Relaxed structures: Fm-3m MgO(100) on Pnma Ca2Ge(100)

10 cells of MgO(100) on 2 of Ca2Ge(100), with [021] along [001]; the film is strained by +3.1% and −3.8% in the plane and +0.4% along its normal. The learned potential PET-MAD placed the film on the substrate, for up to three pairs of terminations. DFT then relaxed up to 6 Å on each side of the interface, with the rest of the substrate held and the rest of the film rigid, and the same atoms of each slab alone.

The strained slab of Fm-3m MgO(100) alone (90 Mg and 90 O atoms), relaxed in r2SCAN+rVV10:
180
Lattice="0 8.9986 0 -9.6456 0 0 0 0 30.24" pbc="T T F"
Mg -4.982 0.643 6.723
O -0.159 0.643 6.683
O -6.911 1.543 6.683
Mg -2.088 1.543 6.723
Mg -8.84 2.443 6.723
O -4.018 2.443 6.683
Mg -5.947 3.342 6.723
O -1.124 3.343 6.683
O -7.876 4.242 6.683
Mg -3.053 4.242 6.723
O -4.982 5.142 6.683
Mg -0.159 5.142 6.723
Mg -6.911 6.042 6.723
O -2.088 6.042 6.683
O -8.84 6.942 6.683
Mg -4.018 6.942 6.723
O -5.947 7.842 6.683
Mg -1.124 7.842 6.723
Mg -7.876 8.742 6.723
O -3.053 8.742 6.683
O -4.982 0.643 8.814
Mg -0.159 0.643 8.807
Mg -6.911 1.543 8.807
O -2.088 1.543 8.814
O -8.84 2.443 8.814
Mg -4.018 2.443 8.807
O -5.947 3.342 8.814
Mg -1.124 3.342 8.807
Mg -7.876 4.242 8.807
O -3.053 4.242 8.814
Mg -4.982 5.142 8.807
O -0.159 5.142 8.814
O -6.911 6.042 8.814
Mg -2.088 6.042 8.807
Mg -8.84 6.942 8.807
O -4.018 6.942 8.814
Mg -5.947 7.842 8.807
O -1.124 7.842 8.814
O -7.876 8.742 8.814
Mg -3.053 8.742 8.807
Mg -4.982 0.643 10.916
O -0.159 0.643 10.915
O -6.911 1.543 10.915
Mg -2.088 1.543 10.916
Mg -8.84 2.443 10.916
O -4.017 2.443 10.915
Mg -5.946 3.342 10.916
O -1.124 3.342 10.915
O -7.875 4.242 10.915
Mg -3.053 4.242 10.916
O -4.982 5.142 10.915
Mg -0.159 5.142 10.916
Mg -6.911 6.042 10.916
O -2.088 6.042 10.915
O -8.84 6.942 10.915
Mg -4.017 6.942 10.916
O -5.946 7.842 10.915
Mg -1.124 7.842 10.916
Mg -7.875 8.742 10.916
O -3.053 8.742 10.915
O -4.982 0.643 13.02
Mg -0.159 0.643 13.02
Mg -6.911 1.543 13.02
O -2.088 1.543 13.02
O -8.84 2.443 13.02
Mg -4.017 2.443 13.02
O -5.946 3.342 13.02
Mg -1.123 3.342 13.02
Mg -7.875 4.242 13.02
O -3.053 4.242 13.02
Mg -4.982 5.142 13.02
O -0.159 5.142 13.02
O -6.911 6.042 13.02
Mg -2.088 6.042 13.02
Mg -8.84 6.942 13.02
O -4.017 6.942 13.02
Mg -5.946 7.842 13.02
O -1.123 7.842 13.02
O -7.875 8.742 13.02
Mg -3.053 8.742 13.02
Mg -4.982 0.643 15.12
O -0.159 0.643 15.12
O -6.911 1.543 15.12
Mg -2.088 1.543 15.12
Mg -8.84 2.443 15.12
O -4.017 2.443 15.12
Mg -5.946 3.342 15.12
O -1.123 3.342 15.12
O -7.875 4.242 15.12
Mg -3.053 4.242 15.12
O -4.982 5.142 15.12
Mg -0.159 5.142 15.12
Mg -6.911 6.042 15.12
O -2.088 6.042 15.12
O -8.84 6.942 15.12
Mg -4.017 6.942 15.12
O -5.946 7.842 15.12
Mg -1.123 7.842 15.12
Mg -7.875 8.742 15.12
O -3.053 8.742 15.12
O -4.982 0.643 17.221
Mg -0.159 0.643 17.221
Mg -6.911 1.543 17.221
O -2.088 1.543 17.221
O -8.84 2.443 17.221
Mg -4.017 2.443 17.221
O -5.946 3.342 17.221
Mg -1.123 3.342 17.221
Mg -7.875 4.242 17.221
O -3.053 4.242 17.221
Mg -4.982 5.142 17.221
O -0.159 5.142 17.221
O -6.911 6.042 17.221
Mg -2.088 6.042 17.221
Mg -8.84 6.942 17.221
O -4.017 6.942 17.221
Mg -5.946 7.842 17.221
O -1.123 7.842 17.221
O -7.875 8.742 17.221
Mg -3.053 8.742 17.221
Mg -4.985 0.643 19.323
O -0.161 0.642 19.306
O -6.912 1.542 19.306
Mg -2.092 1.543 19.323
Mg -8.844 2.443 19.323
O -4.019 2.442 19.306
Mg -5.95 3.343 19.323
O -1.125 3.342 19.306
O -7.877 4.242 19.306
Mg -3.056 4.242 19.323
O -4.983 5.142 19.306
Mg -0.163 5.142 19.323
Mg -6.915 6.042 19.323
O -2.09 6.042 19.306
O -8.842 6.941 19.306
Mg -4.021 6.942 19.323
O -5.948 7.841 19.306
Mg -1.127 7.842 19.323
Mg -7.879 8.742 19.323
O -3.054 8.741 19.306
O -4.985 0.642 21.402
Mg -0.162 0.641 21.42
Mg -6.913 1.541 21.42
O -2.091 1.542 21.402
O -8.843 2.442 21.402
Mg -4.02 2.441 21.42
O -5.949 3.342 21.402
Mg -1.126 3.341 21.42
Mg -7.878 4.241 21.42
O -3.056 4.242 21.402
Mg -4.984 5.141 21.42
O -0.162 5.142 21.402
O -6.914 6.041 21.402
Mg -2.091 6.04 21.42
Mg -8.843 6.94 21.42
O -4.02 6.941 21.402
Mg -5.949 7.84 21.42
O -1.127 7.841 21.402
O -7.879 8.741 21.402
Mg -3.055 8.74 21.42
Mg -4.985 0.642 23.51
O -0.162 0.643 23.526
O -6.914 1.543 23.526
Mg -2.092 1.542 23.51
Mg -8.844 2.442 23.51
O -4.02 2.442 23.526
Mg -5.95 3.342 23.51
O -1.127 3.342 23.526
O -7.878 4.242 23.526
Mg -3.056 4.242 23.51
O -4.985 5.142 23.526
Mg -0.163 5.142 23.51
Mg -6.914 6.042 23.51
O -2.091 6.042 23.526
O -8.843 6.942 23.526
Mg -4.021 6.941 23.51
O -5.949 7.842 23.526
Mg -1.127 7.841 23.51
Mg -7.879 8.741 23.51
O -3.056 8.742 23.526
